Relaxed point defects in Bi4Ti3O12 (Pc)

Each is one defect in a periodic cell, named by the atoms that it adds and removes. Nearby atoms may have rearranged, and its site needn't be the most stable one. Unless it was free, the lattice is the bulk crystal's, which may come from another functional.

Bi in place of one O atom (Bi33O95Ti24, charge -1), loosely relaxed in r2SCAN:
152
Lattice="-1.7951 0 10.7789 -0.8976 -10.8207 5.3895 15.8954 0 5.407" pbc="T T T"
O 3.389 -0.13 2.171
Bi 1.724 -3.999 3.052
O 1.307 -1.639 3.443
Ti 3.778 -1.378 3.639
O 5.48 -1.162 3.941
Bi 9.144 -1.481 4.187
O -0.486 -5.611 4.641
O -0.602 -0.231 4.665
O 2.821 -5.359 4.873
O 3.2 -2.531 5.174
O 7.663 -5.328 5.418
O 7.556 -2.692 5.424
O 7.714 -0.034 5.526
Bi 1.274 -6.889 5.684
Bi 1.319 -1.32 5.717
O 0.835 -9.329 6.034
O 0.847 -3.587 6.13
Ti 3.205 -4.061 6.326
Ti 3.271 -9.475 6.365
O 12.056 -2.543 6.36
Bi 6.165 -6.625 6.462
Bi 6.198 -1.241 6.507
O 4.909 -4.363 6.604
O 11.536 -5.134 6.679
O 4.962 -9.676 6.797
Bi 8.672 -3.954 6.904
O 15.241 -2.556 6.917
O -1.123 -10.611 7.34
O -0.952 -5.232 7.346
O 9.558 -7.073 7.374
O 2.184 -5.445 7.505
O 9.546 -1.638 7.456
O 2.546 -0.086 7.551
O 2.436 -8.284 7.742
Ti 11.265 -6.742 7.662
Bi 13.29 -4.031 7.738
Ti 11.276 -1.326 7.667
O 2.766 -2.893 7.889
O 7.217 -8.206 8.129
O 7.244 -5.361 8.095
O 7.175 -2.675 8.083
O 7.135 -0.008 8.155
O 13.44 -6.347 8.262
Ti 15.33 -1.359 8.311
O 13.392 -0.963 8.263
Bi 0.793 -9.622 8.417
Bi 0.705 -3.845 8.39
O 0.426 -1.531 8.828
O 0.276 -7.307 8.924
Ti 2.131 -6.676 8.942
Ti 2.892 -1.337 9.021
O 11.609 -8.268 9.051
Bi 4.646 -6.841 9.071
O 11.626 -2.879 9.057
Bi 5.757 -9.618 9.199
Bi 5.71 -4.098 9.209
O 4.594 -1.127 9.319
O 11.07 -5.689 9.381
O 11.074 -0.297 9.403
O 14.806 -8.271 9.607
Bi 8.196 -6.898 9.607
O 14.81 -2.875 9.594
Bi 8.24 -1.444 9.568
O 9.105 -9.132 10.118
O -1.444 -5.64 10.052
O 9.101 -3.698 10.071
O -1.61 -0.294 10.055
O 2.06 -10.723 10.23
O 1.732 -5.29 10.229
Ti 10.823 -9.492 10.366
Bi 12.83 -6.783 10.445
Ti 10.806 -4.071 10.357
Bi 12.845 -1.379 10.449
O 2.146 -7.907 10.627
O 2.292 -2.526 10.559
O 12.922 -9.869 10.923
O 6.752 -8.103 10.923
O 6.732 -5.326 10.884
O 12.998 -4.462 10.949
O 6.732 -2.611 10.886
Ti 14.892 -9.505 10.986
Ti 14.93 -4.083 10.987
Bi 0.421 -1.323 11.106
Bi 0.256 -6.853 11.334
O -0.079 -9.19 11.585
O -0.044 -3.612 11.592
Ti 2.413 -9.441 11.698
O 11.169 -7.942 11.749
Ti 2.312 -4.068 11.701
O 11.165 -2.549 11.741
O 4.138 -9.619 11.934
O 4.011 -4.407 11.933
Bi 5.299 -1.255 11.9
Bi 5.232 -6.672 11.954
O 10.607 -10.54 12.081
O 10.627 -5.128 12.067
Bi 7.808 -9.379 12.329
O 14.361 -7.974 12.289
Bi 7.774 -3.965 12.315
O 14.397 -2.56 12.336
O -1.832 -5.216 12.742
O -2.009 -10.554 12.77
O 8.654 -7.065 12.847
O 8.654 -1.681 12.848
O 1.474 -5.518 12.939
Bi 12.42 -9.46 13.139
Ti 10.38 -6.735 13.064
Bi 12.406 -4.016 13.133
Ti 10.372 -1.33 13.065
O 1.864 -8.304 13.282
O 1.91 -2.926 13.287
O 6.207 -2.742 13.519
O 6.371 -0.088 13.468
O 6.289 -8.18 13.595
O 12.523 -6.348 13.627
O 6.331 -5.386 13.579
O 12.486 -0.985 13.623
Ti 14.421 -6.756 13.693
Ti 14.431 -1.297 13.702
Bi 0.002 -9.517 13.842
O -0.479 -7.209 14.197
O 10.737 -8.278 14.447
Ti 1.917 -6.758 14.424
O 10.737 -2.879 14.437
Bi 4.836 -9.516 14.605
Bi 4.834 -4.137 14.608
O 3.616 -6.462 14.695
O 10.183 -5.685 14.77
O 10.162 -0.286 14.778
O 13.815 -8.292 15.005
Bi 7.357 -6.864 14.992
O 13.98 -2.895 14.978
O 8.227 -9.148 15.48
O 8.222 -3.72 15.454
O 1.225 -10.734 15.662
Ti 9.94 -9.491 15.75
Ti 9.932 -4.071 15.739
Bi 11.967 -6.787 15.847
Bi 11.975 -1.348 15.838
O 1.456 -7.952 15.965
O 5.782 -10.747 16.208
O 5.815 -8.097 16.206
O 12.103 -4.452 16.341
O 12.042 -9.891 16.352
Ti 13.98 -9.504 16.403
Ti 14.038 -4.079 16.39
O 10.294 -7.953 17.143
O 9.708 -10.538 17.477
Bi 6.9 -9.368 17.661
O 13.449 -7.925 17.661
Bi 11.495 -9.46 18.533
Ti 13.564 -6.755 19.091

Bi in place of one O atom (Bi33O95Ti24, charge +2, atomic moments summing to 0.8 μB), loosely relaxed in r2SCAN:
152
Lattice="-1.7951 0 10.7789 -0.8976 -10.8207 5.3895 15.8954 0 5.407" pbc="T T T"
O 3.399 -0.063 2.223
Bi 1.703 -3.959 3.111
O 1.334 -1.575 3.469
Ti 3.768 -1.341 3.678
O 5.495 -1.137 3.956
Bi 9.205 -1.584 4.122
O -0.476 -5.589 4.653
O -0.589 -0.207 4.685
O 2.821 -5.325 4.896
O 3.209 -2.512 5.204
O 7.571 -2.687 5.411
O 7.716 -0.038 5.456
Bi 1.321 -1.315 5.746
Bi 1.275 -6.802 5.769
O 0.876 -9.171 6.209
Bi 6.207 -6.65 6.223
O 0.868 -3.612 6.153
Ti 3.313 -9.487 6.368
Ti 3.202 -4.056 6.358
O 12.082 -2.543 6.372
Bi 6.195 -1.269 6.445
O 4.904 -4.378 6.635
O 11.558 -5.127 6.7
Bi 8.686 -3.967 6.815
O 15.269 -2.544 6.944
O -1.066 -10.562 7.392
O 9.545 -7.05 7.38
O -1.005 -5.199 7.353
O 9.542 -1.722 7.453
O 2.236 -5.451 7.594
O 2.525 -0.054 7.598
Ti 11.263 -6.743 7.671
Ti 11.273 -1.333 7.663
Bi 13.29 -4.023 7.761
O 2.76 -2.862 7.912
O 2.786 -8.189 7.962
O 7.237 -8.269 8.081
O 7.058 -5.48 8.083
O 7.122 -2.728 8.08
O 7.163 -0.041 8.099
O 13.46 -6.355 8.257
Ti 15.338 -1.349 8.336
O 13.407 -0.96 8.261
Bi 0.772 -9.602 8.439
Bi 0.681 -3.833 8.383
O 0.325 -7.285 8.656
Bi 4.553 -7.112 8.762
O 0.445 -1.536 8.867
Ti 2.866 -1.332 9.039
Bi 5.839 -9.784 9.134
O 11.609 -8.27 9.06
Bi 5.705 -4.02 9.112
O 11.63 -2.874 9.065
Ti 1.978 -6.626 9.152
O 4.588 -1.131 9.338
O 11.08 -5.683 9.381
O 11.074 -0.295 9.392
Bi 8.186 -6.904 9.496
Bi 8.256 -1.453 9.514
O 14.852 -8.259 9.64
O 14.851 -2.847 9.614
O -1.366 -5.633 10.071
O 9.086 -3.736 10.099
O -1.522 -0.226 10.086
O 9.097 -9.117 10.151
O 2.077 -10.716 10.293
O 1.711 -5.222 10.314
Ti 10.822 -9.502 10.366
Ti 10.817 -4.077 10.358
Bi 12.845 -1.36 10.447
Bi 12.825 -6.788 10.463
O 2.328 -2.483 10.614
O 2.117 -7.851 10.656
O 6.546 -5.41 10.735
O 6.668 -8.084 10.807
O 6.667 -2.688 10.755
O 12.947 -9.881 10.936
O 13.001 -4.44 10.946
Ti 14.899 -9.476 11.031
Ti 14.922 -4.066 11.002
Bi 0.407 -1.332 11.143
O -0.06 -9.171 11.622
Bi 0.113 -6.805 11.593
O -0.028 -3.58 11.623
Ti 2.377 -9.427 11.733
O 11.188 -2.544 11.745
O 11.184 -7.942 11.762
Ti 2.297 -4.011 11.765
Bi 5.264 -1.264 11.8
O 4.098 -9.606 12.015
Bi 5.222 -6.734 11.982
O 10.599 -10.549 12.074
O 10.644 -5.123 12.078
O 3.984 -4.394 12.075
Bi 7.814 -9.342 12.21
Bi 7.734 -4.012 12.163
O 14.25 -7.948 12.281
O 14.435 -2.536 12.356
O -1.748 -5.242 12.745
O -2.001 -10.544 12.784
O 8.649 -7.065 12.806
O 8.667 -1.803 12.802
O 1.423 -5.493 12.991
Ti 10.375 -1.357 13.05
Bi 12.429 -9.439 13.148
Ti 10.383 -6.73 13.059
Bi 12.422 -4.012 13.14
O 1.833 -8.269 13.309
O 1.896 -2.886 13.333
O 6.4 -0.158 13.427
O 6.222 -8.156 13.486
O 6.227 -5.479 13.479
O 6.24 -2.81 13.468
O 12.499 -0.972 13.648
Ti 14.399 -6.74 13.7
O 12.507 -6.322 13.668
Ti 14.439 -1.287 13.724
Bi -0.049 -9.523 13.878
O -0.447 -7.191 14.222
O 10.736 -8.27 14.449
Bi 4.817 -9.598 14.517
Ti 1.879 -6.761 14.469
Bi 4.782 -4.124 14.484
O 10.736 -2.884 14.46
O 3.612 -6.448 14.68
O 10.17 -5.697 14.787
O 10.151 -0.291 14.767
Bi 7.385 -6.895 14.894
O 13.881 -8.27 15.008
O 13.992 -2.872 15.01
O 8.221 -9.136 15.431
O 8.208 -3.755 15.534
O 1.193 -10.694 15.688
Ti 9.933 -9.484 15.732
Ti 9.95 -4.092 15.753
Bi 11.949 -6.796 15.874
Bi 11.962 -1.36 15.854
O 1.484 -7.903 16.046
O 5.836 -8.12 16.122
O 5.874 -5.33 16.107
O 5.808 -10.794 16.17
O 12.047 -9.856 16.352
Ti 13.993 -9.488 16.416
O 12.124 -4.466 16.36
Ti 14.057 -4.071 16.407
O 10.269 -7.956 17.146
O 9.71 -10.553 17.47
O 3.215 -9.816 17.473
Bi 6.912 -9.377 17.598
O 13.523 -7.89 17.672
Bi 11.476 -9.474 18.533
Ti 13.556 -6.755 19.14

Bi in place of one O atom (Bi33O95Ti24, charge +4, atomic moments summing to 0.8 μB), loosely relaxed in r2SCAN:
152
Lattice="-1.7951 0 10.7789 -0.8976 -10.8207 5.3895 15.8954 0 5.407" pbc="T T T"
O 0.035 -0.172 1.599
O 3.291 -0.116 2.134
Ti -0.471 -1.393 2.905
Bi 1.727 -4.036 3.094
O 1.401 -1.725 3.469
Ti 3.676 -1.281 3.609
O 5.388 -0.936 3.887
Bi 8.967 -1.475 4.161
O -0.385 -5.247 4.326
O 2.97 -5.195 4.933
O 3.237 -7.881 5.331
O 3.369 -2.223 5.318
O 7.49 -2.674 5.401
Bi 0.818 -6.819 5.62
Ti -0.922 -4.01 5.62
Bi 1.085 -1.189 5.691
O 0.926 -9.094 6.139
O 1.046 -3.694 6.201
Ti 3.139 -3.708 6.249
Ti 3.189 -9.553 6.336
Bi 6.51 -6.741 6.387
O 12.059 -2.602 6.357
Bi 6.03 -1.266 6.447
O 4.808 -4.318 6.763
Bi 8.618 -3.876 6.854
Bi 3.657 -6.429 7.023
O -0.807 -5.614 7.011
O -0.825 -0.213 6.974
O 9.469 -7.046 7.338
O 15.309 -2.945 7.319
O 9.5 -1.617 7.311
Ti 11.169 -6.774 7.609
Ti 11.209 -1.352 7.616
O 2.36 -0.204 7.571
Bi 13.187 -4.078 7.724
O 2.799 -3.032 8.048
O 2.81 -8.342 8.091
O 7.12 -8.191 8.065
O 7.122 -5.429 8.119
O 7.044 -2.731 8.087
O 7.063 -0.057 8.099
O 13.465 -6.438 8.244
O 13.52 -0.996 8.278
Bi 0.704 -9.452 8.414
Ti -1.378 -6.775 8.352
Bi 0.631 -3.961 8.45
O 0.473 -1.788 8.933
O 11.545 -8.196 9.048
O 0.581 -7.165 8.993
O 11.558 -2.8 9.032
Bi 5.561 -9.613 9.077
Bi 5.605 -4.134 9.112
Ti 2.776 -1.408 9.066
O 11.17 -0.2 9.241
O 4.293 -6.382 9.312
O 11.135 -5.587 9.25
O 4.489 -1.057 9.344
Ti 2.541 -6.929 9.55
Bi 8.096 -6.871 9.592
Bi 8.059 -1.445 9.569
O -1.212 -10.617 9.726
O -1.206 -5.213 9.73
O 9.037 -9.214 10.068
O 14.938 -7.828 10.087
O 9.024 -3.777 10.07
O 14.962 -2.436 10.053
O 1.907 -10.572 10.242
Ti 10.755 -9.466 10.312
O 1.918 -5.261 10.292
Ti 10.737 -4.031 10.309
Bi 12.714 -6.718 10.421
Bi 12.775 -1.304 10.407
O 2.359 -2.454 10.734
O 6.576 -10.792 10.784
O 6.587 -8.081 10.755
O 6.618 -5.394 10.774
O 6.573 -2.674 10.787
O 6.618 -0.008 10.807
O 13.046 -9.758 10.927
O 13.09 -4.356 10.933
Ti 14.954 -9.544 11.028
Ti -1.832 -9.434 11.046
O 2.496 -7.864 11.038
Bi 0.356 -1.413 11.171
Bi 0.051 -6.686 11.276
O 0.011 -3.66 11.635
O 0.013 -9.044 11.675
O 11.126 -8.022 11.74
O 11.102 -2.631 11.74
Bi 5.172 -6.672 11.842
Ti 2.326 -4.069 11.776
Bi 5.115 -1.265 11.823
O 10.733 -10.637 11.944
Ti 2.291 -9.594 11.871
O 10.754 -5.245 11.933
O 4.032 -4.388 12.097
O 4.006 -9.914 12.163
Bi 7.616 -9.41 12.198
Bi 7.621 -3.961 12.222
O -1.772 -5.619 12.362
O 8.604 -7.042 12.715
O 8.576 -1.625 12.743
O 14.521 -8.346 12.772
O 14.568 -3.007 12.772
Ti 10.321 -6.776 12.998
O 1.502 -5.555 12.977
Ti 10.295 -1.374 12.994
Bi 12.34 -9.496 13.1
Bi 12.338 -4.068 13.094
O 6.131 -8.17 13.431
O 1.906 -2.936 13.427
O 1.907 -8.449 13.533
O 6.197 -5.472 13.459
O 6.125 -2.757 13.479
O 6.165 -0.046 13.47
O 12.604 -1.06 13.567
O 12.636 -6.414 13.657
Ti 14.493 -1.342 13.719
Bi -0.095 -9.438 13.909
O -0.438 -7.14 14.254
O 10.684 -8.203 14.421
Ti 1.896 -6.764 14.442
O 10.69 -2.793 14.435
Bi 4.678 -9.613 14.492
Bi 4.716 -4.211 14.496
O 10.233 -5.601 14.633
O 10.272 -0.174 14.617
O 3.615 -6.479 14.749
Bi 7.324 -6.927 14.813
O -2.242 -10.664 15.051
O 8.172 -9.244 15.338
O 13.974 -2.477 15.399
O 14.057 -7.819 15.487
O 8.177 -3.691 15.465
O 1.1 -10.699 15.633
Ti 9.868 -9.468 15.672
Ti 9.877 -4.044 15.702
Bi 11.853 -6.725 15.811
Bi 11.865 -1.332 15.784
O 5.89 -8.194 16.111
O 5.95 -5.336 16.104
O 12.16 -9.817 16.309
O 12.133 -4.411 16.31
Ti 14.031 -3.999 16.425
O 10.199 -8.035 17.122
O 9.782 -10.652 17.309
O 9.783 -5.217 17.334
O 3.116 -9.801 17.463
Bi 6.792 -9.499 17.659
O 13.489 -8.369 18.116
Bi 11.371 -9.507 18.48
Ti 13.536 -6.796 19.073

Bi in place of one Ti atom (Bi33O96Ti23, charge +1), loosely relaxed in r2SCAN:
152
Lattice="-1.7951 0 10.7789 -0.8976 -10.8207 5.3895 15.8954 0 5.407" pbc="T T T"
O 3.331 -0.105 2.161
Bi 1.742 -4.043 3.043
O 1.355 -1.717 3.469
Ti 3.702 -1.354 3.626
O 5.408 -1.053 3.936
Bi 9.034 -1.478 4.137
O -0.573 -5.636 4.663
O -0.511 -0.207 4.657
O 2.894 -5.319 4.856
O 3.253 -2.508 5.213
O 7.516 -5.372 5.405
O 7.495 -2.662 5.397
Bi 1.301 -6.779 5.746
Bi 1.306 -1.384 5.741
O 0.892 -9.103 6.166
O 0.909 -3.719 6.155
Ti 3.253 -9.475 6.322
Ti 3.261 -4.068 6.318
Bi 6.056 -6.654 6.446
O 12.084 -2.496 6.356
Bi 6.06 -1.243 6.437
O 4.966 -4.365 6.631
O 11.47 -4.941 6.744
Bi 8.581 -3.933 6.828
O 15.301 -2.54 6.925
O -0.971 -10.604 7.359
O 9.325 -7.074 7.361
O -0.96 -5.204 7.356
O 9.516 -1.695 7.419
O 2.442 -5.517 7.552
O 2.439 -0.101 7.556
Bi 11.289 -6.753 7.724
Bi 13.368 -3.936 7.741
Ti 11.235 -1.347 7.678
O 2.804 -8.321 7.91
O 2.803 -2.911 7.905
O 7.017 -8.169 8.102
O 7.054 -5.453 8.112
O 7.046 -2.746 8.099
O 7.072 -0.041 8.095
Ti -1.377 -6.744 8.304
O 13.366 -6.295 8.289
Ti -1.384 -1.362 8.305
Ti 15.408 -1.325 8.325
O 13.449 -0.965 8.272
Bi 0.855 -9.454 8.435
Bi 0.859 -4.044 8.431
O 0.463 -1.694 8.847
O 0.455 -7.118 8.857
Ti 2.81 -6.763 9.02
Ti 2.806 -1.354 9.016
Bi 5.594 -9.594 9.135
O 11.683 -8.345 9.101
Bi 5.601 -4.163 9.133
O 11.608 -2.881 9.068
O 4.511 -6.458 9.339
O 4.511 -1.057 9.328
O 11.081 -0.291 9.387
Bi 8.124 -1.47 9.541
O 14.815 -8.265 9.622
Bi 8.082 -6.882 9.554
O 10.999 -5.733 9.553
O 14.854 -2.863 9.625
O -1.433 -0.201 10.043
O 9.077 -9.136 10.119
O -1.448 -5.632 10.052
O 9.058 -3.699 10.137
O 1.99 -5.314 10.249
O 1.989 -10.726 10.25
Ti 10.781 -9.513 10.415
Ti 10.779 -4.014 10.417
Bi 12.87 -1.368 10.443
O 2.346 -7.916 10.607
Bi 12.912 -6.771 10.575
O 2.344 -2.509 10.602
O 6.621 -10.778 10.796
O 6.576 -8.081 10.801
O 6.612 -5.362 10.803
O 6.596 -2.665 10.793
O 12.989 -9.889 10.98
Ti 14.939 -9.487 11.016
O 12.992 -4.463 10.99
Ti 14.947 -4.071 11.021
Bi 0.41 -6.778 11.137
Bi 0.398 -1.374 11.126
O -0.007 -9.111 11.564
O 0.002 -3.718 11.562
Ti 2.357 -9.477 11.714
Ti 2.357 -4.064 11.715
O 11.184 -7.944 11.77
Bi 5.154 -6.645 11.836
O 11.155 -2.536 11.759
Bi 5.155 -1.251 11.826
O 4.062 -9.776 12.022
O 4.064 -4.364 12.024
O 10.61 -10.531 12.107
O 10.615 -5.106 12.134
Bi 7.665 -9.348 12.237
Bi 7.68 -3.939 12.24
O 14.384 -7.948 12.309
O 14.426 -2.545 12.31
O -1.916 -10.589 12.756
O 8.617 -7.091 12.821
O -1.91 -5.195 12.755
O 8.61 -1.668 12.812
O 1.544 -5.519 12.942
Ti 10.338 -6.747 13.08
Ti 10.335 -1.313 13.066
Bi 12.402 -9.46 13.16
Bi 12.395 -4.036 13.154
O 1.897 -8.322 13.301
O 1.901 -2.914 13.3
O 6.142 -8.161 13.493
O 6.172 -5.457 13.497
O 6.145 -2.75 13.483
O 6.16 -0.051 13.487
O 12.554 -6.345 13.625
O 12.546 -0.982 13.643
Bi -0.045 -9.46 13.831
O -0.471 -7.115 14.234
O 10.727 -8.283 14.442
Ti 1.918 -6.76 14.408
O 10.705 -2.859 14.441
Bi 4.705 -9.586 14.523
Bi 4.711 -4.169 14.527
O 3.622 -6.465 14.711
O 10.175 -5.688 14.811
O 10.174 -0.287 14.796
Bi 7.223 -6.891 14.933
O 13.942 -8.267 15.011
O 13.989 -2.858 15.015
O 8.18 -9.137 15.524
O 8.165 -3.709 15.486
O 1.09 -10.726 15.639
Ti 9.904 -9.5 15.739
Ti 9.9 -4.047 15.72
Bi 12.044 -6.758 15.797
Bi 11.967 -1.35 15.835
O 1.438 -7.918 15.986
O 5.712 -10.787 16.179
O 5.681 -8.091 16.176
O 12.11 -9.901 16.329
O 12.096 -4.439 16.339
Ti 14.061 -9.487 16.397
Ti 14.048 -4.069 16.403
O 10.38 -7.994 17.081
O 3.161 -9.779 17.407
O 9.742 -10.548 17.471
Bi 6.754 -9.372 17.62
O 13.466 -7.947 17.706
Bi 11.62 -9.544 18.523
Ti 13.604 -6.756 19.11

Bi in place of one Ti atom (Bi33O96Ti23, charge -1), loosely relaxed in r2SCAN:
152
Lattice="-1.7951 0 10.7789 -0.8976 -10.8207 5.3895 15.8954 0 5.407" pbc="T T T"
O 3.319 -0.267 2.096
Bi 1.731 -4.039 3.075
O 1.286 -1.696 3.466
Ti 3.738 -1.356 3.636
O 5.44 -1.042 3.928
Bi 9.06 -1.474 4.148
O -0.528 -5.569 4.618
O -0.599 -0.203 4.644
O 2.856 -5.305 4.826
O 3.215 -2.474 5.219
O 3.23 -7.888 5.301
O 7.562 -5.354 5.414
O 7.518 -2.671 5.399
Bi 1.227 -6.782 5.688
Bi 1.279 -1.33 5.724
O 0.796 -3.554 6.106
O 0.855 -9.164 6.165
Ti 3.298 -9.516 6.315
Ti 3.231 -4.044 6.314
O 12.052 -2.537 6.364
Bi 6.142 -6.645 6.486
Bi 6.106 -1.243 6.469
O 11.502 -5.133 6.68
O 4.916 -4.418 6.702
Bi 8.631 -3.923 6.84
O 15.2 -2.556 6.932
O -1.071 -10.627 7.325
O 2.223 -5.359 7.338
O -0.967 -5.235 7.314
O 9.536 -7.115 7.415
O 9.524 -1.654 7.405
O 2.451 -0.119 7.565
Ti 11.26 -6.744 7.658
Bi 13.295 -4.026 7.738
Ti 11.253 -1.322 7.662
O 2.77 -2.902 7.929
O 2.851 -8.672 7.961
O 7.115 -8.173 8.098
O 7.224 -5.418 8.082
O 7.11 -2.736 8.091
O 7.105 -0.05 8.114
O 13.411 -6.357 8.259
Ti 15.33 -1.343 8.317
O 13.38 -0.927 8.26
Bi 0.83 -9.541 8.414
Bi 0.753 -3.97 8.389
O 0.409 -1.644 8.816
O 0.374 -7.251 8.896
Bi 2.955 -6.736 9.012
Ti 2.818 -1.357 9.043
Bi 5.684 -9.581 9.137
O 11.604 -8.274 9.061
O 11.6 -2.864 9.057
Bi 5.725 -4.235 9.17
O 5.027 -6.471 9.374
O 11.051 -5.688 9.381
O 4.525 -1.058 9.354
O 11.039 -0.275 9.39
Bi 8.197 -6.912 9.535
Bi 8.177 -1.473 9.543
O 14.821 -8.233 9.642
O 14.732 -2.842 9.604
O -1.432 -5.582 10.016
O -1.52 -0.186 10.012
O 9.078 -9.147 10.113
O 9.085 -3.699 10.121
O 2.043 -10.697 10.235
O 1.781 -5.172 10.318
Ti 10.808 -9.487 10.362
Bi 12.833 -6.785 10.444
Ti 10.807 -4.071 10.357
Bi 12.837 -1.357 10.443
O 2.315 -2.461 10.649
O 6.66 -10.787 10.814
O 6.692 -8.103 10.826
O 6.675 -2.644 10.824
O 12.941 -9.858 10.942
O 2.334 -7.881 10.875
O 6.795 -5.332 10.863
Ti 14.9 -9.478 11.013
O 12.946 -4.469 10.958
Ti 14.89 -4.05 10.996
Bi 0.367 -1.353 11.124
Bi 0.37 -6.783 11.185
O -0.043 -9.154 11.571
O -0.06 -3.63 11.618
O 11.155 -7.939 11.749
Ti 2.386 -9.517 11.778
Bi 5.29 -6.642 11.789
Ti 2.336 -4.04 11.754
O 11.147 -2.54 11.759
Bi 5.214 -1.241 11.824
O 4.057 -4.393 11.96
O 10.605 -10.53 12.083
O 4.102 -9.795 12.074
O 10.598 -5.13 12.081
Bi 7.738 -9.371 12.257
O 14.343 -7.967 12.316
Bi 7.774 -3.902 12.271
O 14.314 -2.566 12.331
O -1.977 -10.604 12.723
O -1.903 -5.212 12.72
O 8.63 -7.114 12.833
O 8.62 -1.642 12.832
O 1.514 -5.552 12.955
Bi 12.412 -9.44 13.14
Ti 10.358 -6.742 13.057
Bi 12.389 -4.034 13.143
Ti 10.359 -1.322 13.062
O 1.884 -8.392 13.423
O 1.915 -2.982 13.379
O 6.207 -8.176 13.511
O 6.243 -5.442 13.51
O 6.181 -2.751 13.497
O 6.22 -0.052 13.496
O 12.521 -6.354 13.644
O 12.484 -0.951 13.643
Ti 14.487 -6.761 13.713
Ti 14.445 -1.323 13.706
Bi -0.061 -9.475 13.84
O -0.478 -7.15 14.221
Ti 1.916 -6.772 14.445
O 10.708 -2.866 14.448
Bi 4.76 -9.566 14.536
O 10.711 -8.275 14.451
Bi 4.772 -4.183 14.528
O 3.619 -6.471 14.753
O 10.163 -5.684 14.769
O 10.157 -0.279 14.784
Bi 7.285 -6.892 14.928
O 13.861 -8.258 15.023
O 13.93 -2.837 15.025
O 8.181 -9.128 15.518
O 8.185 -3.714 15.48
O 1.082 -10.718 15.612
Ti 9.907 -4.074 15.743
Ti 9.915 -9.48 15.75
Bi 11.964 -6.777 15.823
Bi 11.958 -1.357 15.833
O 5.769 -10.773 16.185
O 5.746 -8.066 16.194
O 12.04 -9.868 16.342
O 12.072 -4.456 16.33
Ti 14.008 -9.48 16.407
Ti 14.025 -4.068 16.408
O 10.269 -7.948 17.144
O 3.223 -9.806 17.38
O 9.708 -10.531 17.477
Bi 6.841 -9.353 17.607
O 13.449 -7.956 17.697
Bi 11.51 -9.454 18.524
Ti 13.556 -6.746 19.083
